Relaxed structures from a DFT study of these cases:
- Pd (Fm-3m)
- pseudomorphic Pd on Ag(110)

They can include metastable forms and reference structures, such as a clean host or a free molecule. Learned potentials proposed many of the starting structures, and made any amorphous part.

Whole layers (Ag11Pd), relaxed in r2SCAN+rVV10 with the first 3 atoms held:
12
Lattice="2.8829 0 0 0 4.077 0 0 0 36.4" pbc="T T F"
Ag 0 0 2
Ag 1.441 2.038 3.441
Ag 0 0 4.883
Ag 1.441 2.038 6.325
Ag 0 0 7.76
Ag 1.441 2.038 9.209
Ag 0 0 10.64
Ag 1.441 2.038 12.091
Ag 0 0 13.523
Ag 1.441 2.038 14.941
Ag 0 0 16.463
Pd 1.441 2.038 17.625

Whole layers (Ag11Pd), relaxed in PBEsol with the first 3 atoms held:
12
Lattice="2.8668 0 0 0 4.0542 0 0 0 36.1965" pbc="T T F"
Ag 0 0 1.989
Ag 1.433 2.027 3.422
Ag 0 0 4.856
Ag 1.433 2.027 6.287
Ag 0 0 7.715
Ag 1.433 2.027 9.154
Ag 0 0 10.577
Ag 1.433 2.027 12.018
Ag 0 0 13.443
Ag 1.433 2.027 14.851
Ag 0 0 16.362
Pd 1.433 2.027 17.52

Whole layers (Ag11Pd), relaxed in rev-vdW-DF2 with the first 3 atoms held:
12
Lattice="2.9051 0 0 0 4.1085 0 0 0 36.6814" pbc="T T F"
Ag 0 0 2.015
Ag 1.453 2.054 3.468
Ag 0 0 4.921
Ag 1.453 2.054 6.373
Ag 0 0 7.82
Ag 1.453 2.054 9.28
Ag 0 0 10.722
Ag 1.453 2.054 12.184
Ag 0 0 13.628
Ag 1.453 2.054 15.056
Ag 0 0 16.591
Pd 1.453 2.054 17.76

Whole layers (Ag11Pd), relaxed in RPBE with the first 3 atoms held:
12
Lattice="2.9775 0 0 0 4.2109 0 0 0 37.5954" pbc="T T F"
Ag 0 0 2.066
Ag 1.489 2.105 3.554
Ag 0 0 5.043
Ag 1.489 2.105 6.531
Ag 0 0 8.012
Ag 1.489 2.105 9.51
Ag 0 0 10.985
Ag 1.489 2.105 12.489
Ag 0 0 13.963
Ag 1.489 2.105 15.428
Ag 0 0 17.018
Pd 1.489 2.105 18.17

Whole layers (Ag11Pd2), relaxed in PBEsol with the first 3 atoms held:
13
Lattice="2.8668 0 0 0 4.0542 0 0 0 36.1965" pbc="T T F"
Ag 0 0 1.989
Ag 1.433 2.027 3.422
Ag 0 0 4.856
Ag 1.435 2.027 6.287
Ag 0.002 0 7.726
Ag 1.437 2.027 9.155
Ag 0.005 0 10.596
Ag 1.439 2.027 12.027
Ag 0.006 0 13.456
Ag 1.44 2.027 14.906
Ag 0.007 0 16.264
Pd 1.439 2.027 17.778
Pd 0.006 0 18.878

Whole layers (Ag11Pd2), relaxed in rev-vdW-DF2 with the first 3 atoms held:
13
Lattice="2.9051 0 0 0 4.1085 0 0 0 36.6814" pbc="T T F"
Ag 0 0 2.015
Ag 1.453 2.054 3.468
Ag 0 0 4.921
Ag 1.453 2.054 6.372
Ag 0.001 0 7.831
Ag 1.454 2.054 9.28
Ag 0.002 0 10.742
Ag 1.455 2.054 12.193
Ag 0.003 0 13.642
Ag 1.456 2.054 15.112
Ag 0.004 0 16.487
Pd 1.457 2.054 18.01
Pd 0.005 0 19.13

Whole layers (Ag11Pd2), relaxed in RPBE with the first 3 atoms held:
13
Lattice="2.9775 0 0 0 4.2109 0 0 0 37.5954" pbc="T T F"
Ag 0 0 2.066
Ag 1.489 2.105 3.554
Ag 0 0 5.043
Ag 1.488 2.105 6.531
Ag 2.976 0 8.028
Ag 1.486 2.105 9.514
Ag 2.974 0 11.013
Ag 1.485 2.105 12.501
Ag 2.973 0 13.987
Ag 1.484 2.105 15.497
Ag 2.973 0 16.899
Pd 1.484 2.105 18.46
Pd 2.973 0 19.577

Whole layers (Ag11Pd2), relaxed in r2SCAN+rVV10 with the first 3 atoms held:
13
Lattice="2.8829 0 0 0 4.077 0 0 0 36.4" pbc="T T F"
Ag 0 0 2
Ag 1.441 2.038 3.441
Ag 0 0 4.883
Ag 1.442 2.038 6.325
Ag 0 0 7.774
Ag 1.442 2.038 9.212
Ag 0 0 10.663
Ag 1.442 2.038 12.103
Ag 0 0 13.541
Ag 1.441 2.038 15
Ag 0 0 16.367
Pd 1.443 2.038 17.873
Pd 0.004 0 18.993

Whole layers (Ag11Pd2), relaxed in r2SCAN+rVV10 with the first 3 atoms held:
13
Lattice="2.8829 0 0 0 4.077 0 0 0 36.4" pbc="T T F"
Ag 0 0 2
Ag 1.441 2.038 3.441
Ag 0 0 4.883
Ag 1.441 2.038 6.325
Ag 0 0 7.773
Ag 1.441 2.038 9.212
Ag 0 0 10.663
Ag 1.441 2.038 12.095
Ag 0 0 13.559
Ag 1.441 2.038 14.946
Ag 0 0 16.492
Pd 1.441 2.038 17.663
Pd 1.441 0 19.169

Whole layers (Ag11Pd2), relaxed in r2SCAN+rVV10 with the first 3 atoms held:
13
Lattice="2.8829 0 0 0 4.077 0 0 0 36.4" pbc="T T F"
Ag 0 0 2
Ag 1.441 2.038 3.441
Ag 0 0 4.883
Ag 1.441 2.038 6.324
Ag 0 0 7.774
Ag 1.441 2.038 9.211
Ag 0 0 10.666
Ag 1.441 2.038 12.104
Ag 0 0 13.54
Ag 1.441 2.038 15.021
Ag 0 0 16.341
Pd 0 2.038 18.095
Pd 1.441 0 18.811

Whole layers (Ag11Pd2), relaxed in r2SCAN+rVV10 with the first 3 atoms held:
13
Lattice="2.8829 0 0 0 4.077 0 0 0 36.4" pbc="T T F"
Ag 0 0 2
Ag 1.441 2.038 3.441
Ag 0 0 4.883
Ag 1.441 2.038 6.322
Ag 0 0 7.773
Ag 1.441 2.038 9.209
Ag 0 0 10.658
Ag 1.441 2.038 12.101
Ag 0 0 13.52
Ag 1.441 2.038 15.029
Ag 0 0 16.302
Pd 0 2.038 17.89
Pd 0 0 19.332

Whole layers (Ag11Pd3), relaxed in PBEsol with the first 3 atoms held:
14
Lattice="2.8668 0 0 0 4.0542 0 0 0 36.1965" pbc="T T F"
Ag 0 0 1.989
Ag 1.433 2.027 3.422
Ag 0 0 4.856
Ag 1.435 2.027 6.287
Ag 0.003 0 7.723
Ag 1.438 2.027 9.153
Ag 0.006 0 10.591
Ag 1.441 2.027 12.022
Ag 0.01 0 13.457
Ag 1.445 2.027 14.88
Ag 0.014 0 16.313
Pd 1.449 2.027 17.641
Pd 0.022 0 19.069
Pd 1.457 2.027 20.214

Whole layers (Ag11Pd3), relaxed in rev-vdW-DF2 with the first 3 atoms held:
14
Lattice="2.9051 0 0 0 4.1085 0 0 0 36.6814" pbc="T T F"
Ag 0 0 2.016
Ag 1.453 2.054 3.468
Ag 0 0 4.921
Ag 1.453 2.054 6.372
Ag 0 0 7.827
Ag 1.453 2.054 9.277
Ag 0 0 10.735
Ag 1.453 2.054 12.185
Ag 0 0 13.639
Ag 1.453 2.054 15.081
Ag 0 0 16.533
Pd 1.453 2.054 17.871
Pd 0.001 0 19.313
Pd 1.453 2.054 20.474

Whole layers (Ag11Pd3, net moment 0.5 μB), relaxed in RPBE with the first 3 atoms held:
14
Lattice="2.9775 0 0 0 4.2109 0 0 0 37.5954" pbc="T T F"
Ag 0 0 2.066
Ag 1.489 2.105 3.554
Ag 0 0 5.043
Ag 1.489 2.105 6.532
Ag 0 0 8.022
Ag 1.489 2.105 9.51
Ag 0 0 11.004
Ag 1.489 2.105 12.492
Ag 0 0 13.983
Ag 1.489 2.105 15.463
Ag 0 0 16.954
Pd 1.489 2.105 18.305
Pd 0 0 19.778
Pd 1.489 2.105 20.94

Whole layers (Ag11Pd3), relaxed in r2SCAN+rVV10 with the first 3 atoms held:
14
Lattice="2.8829 0 0 0 4.077 0 0 0 36.4" pbc="T T F"
Ag 0 0 2
Ag 1.441 2.038 3.441
Ag 0 0 4.883
Ag 1.441 2.038 6.324
Ag 0 0 7.765
Ag 1.441 2.038 9.206
Ag 0 0 10.649
Ag 1.441 2.038 12.084
Ag 0 0 13.537
Ag 1.441 2.038 14.933
Ag 0 0 16.451
Pd 1.441 2.038 17.645
Pd 1.441 0 19.157
Pd 1.441 2.038 20.636

Whole layers (Ag11Pd3, net moment 0.8 μB), relaxed in r2SCAN+rVV10 with the first 3 atoms held:
14
Lattice="2.8829 0 0 0 4.077 0 0 0 36.4" pbc="T T F"
Ag 0 0 2
Ag 1.441 2.038 3.441
Ag 0 0 4.883
Ag 1.441 2.038 6.325
Ag 2.882 0 7.769
Ag 1.441 2.038 9.208
Ag 2.882 0 10.655
Ag 1.441 2.038 12.093
Ag 2.882 0 13.537
Ag 1.44 2.038 14.968
Ag 2.882 0 16.412
Pd 1.44 2.038 17.74
Pd 2.881 0 19.178
Pd 1.439 2.038 20.325

Whole layers (Ag11Pd3), relaxed in r2SCAN+rVV10 with the first 3 atoms held:
14
Lattice="2.8829 0 0 0 4.077 0 0 0 36.4" pbc="T T F"
Ag 0 0 2
Ag 1.441 2.038 3.441
Ag 0 0 4.883
Ag 1.441 2.038 6.324
Ag 0 0 7.767
Ag 1.441 2.038 9.207
Ag 0 0 10.65
Ag 1.441 2.038 12.097
Ag 0 0 13.515
Ag 1.441 2.038 15.021
Ag 0 0 16.308
Pd 0 2.038 18.009
Pd 1.441 0 18.871
Pd 1.441 2.038 20.451

Whole layers (Ag11Pd3), relaxed in r2SCAN+rVV10 with the first 3 atoms held:
14
Lattice="2.8829 0 0 0 4.077 0 0 0 36.4" pbc="T T F"
Ag 0 0 2
Ag 1.441 2.038 3.441
Ag 0 0 4.883
Ag 1.441 2.038 6.323
Ag 0 0 7.765
Ag 1.441 2.038 9.205
Ag 0 0 10.646
Ag 1.441 2.038 12.095
Ag 0 0 13.504
Ag 1.441 2.038 15.035
Ag 0 0 16.282
Pd 0 2.038 17.869
Pd 0 0 19.526
Pd 1.441 2.038 20.281

Whole layers (Ag11Pd3), relaxed in r2SCAN+rVV10 with the first 3 atoms held:
14
Lattice="2.8829 0 0 0 4.077 0 0 0 36.4" pbc="T T F"
Ag 0 0 2
Ag 1.441 2.038 3.441
Ag 0 0 4.883
Ag 1.441 2.038 6.323
Ag 0 0 7.764
Ag 1.441 2.038 9.206
Ag 0 0 10.643
Ag 1.441 2.038 12.096
Ag 0 0 13.5
Ag 1.441 2.038 15.029
Ag 0 0 16.278
Pd 0 2.038 17.878
Pd 0 0 19.369
Pd 0 2.038 20.834

Whole layers (Ag11Pd), relaxed in r2SCAN+rVV10 with the first 3 atoms held:
12
Lattice="2.8829 0 0 0 4.077 0 0 0 36.4" pbc="T T F"
Ag 0 0 2
Ag 1.441 2.038 3.441
Ag 0 0 4.883
Ag 1.441 2.038 6.325
Ag 0 0 7.773
Ag 1.441 2.038 9.216
Ag 0 0 10.661
Ag 1.441 2.038 12.102
Ag 0 0 13.548
Ag 1.441 2.038 14.962
Pd 0 0 16.386
Ag 1.441 2.038 17.696

Whole layers (Ag11Pd), relaxed in PBEsol with the first 3 atoms held:
12
Lattice="2.8668 0 0 0 4.0542 0 0 0 36.1965" pbc="T T F"
Ag 0 0 1.989
Ag 1.433 2.027 3.422
Ag 0 0 4.856
Ag 1.434 2.027 6.284
Ag 0.001 0 7.719
Ag 1.434 2.027 9.151
Ag 0.001 0 10.584
Ag 1.435 2.027 12.014
Ag 0.002 0 13.449
Ag 1.436 2.027 14.854
Pd 0.003 0 16.272
Ag 1.436 2.027 17.566

Whole layers (Ag11Pd), relaxed in rev-vdW-DF2 with the first 3 atoms held:
12
Lattice="2.9051 0 0 0 4.1085 0 0 0 36.6814" pbc="T T F"
Ag 0 0 2.015
Ag 1.453 2.054 3.468
Ag 0 0 4.921
Ag 1.453 2.054 6.373
Ag 0 0 7.83
Ag 1.453 2.054 9.284
Ag 0 0 10.74
Ag 1.453 2.054 12.191
Ag 0 0 13.649
Ag 1.453 2.054 15.074
Pd 0 0 16.502
Ag 1.453 2.054 17.827

Whole layers (Ag11Pd), relaxed in RPBE with the first 3 atoms held:
12
Lattice="2.9775 0 0 0 4.2109 0 0 0 37.5954" pbc="T T F"
Ag 0 0 2.066
Ag 1.489 2.105 3.554
Ag 0 0 5.043
Ag 1.489 2.105 6.531
Ag 0 0 8.025
Ag 1.489 2.105 9.516
Ag 0 0 11.01
Ag 1.489 2.105 12.497
Ag 0 0 13.994
Ag 1.489 2.105 15.451
Pd 0 0 16.904
Ag 1.489 2.105 18.25
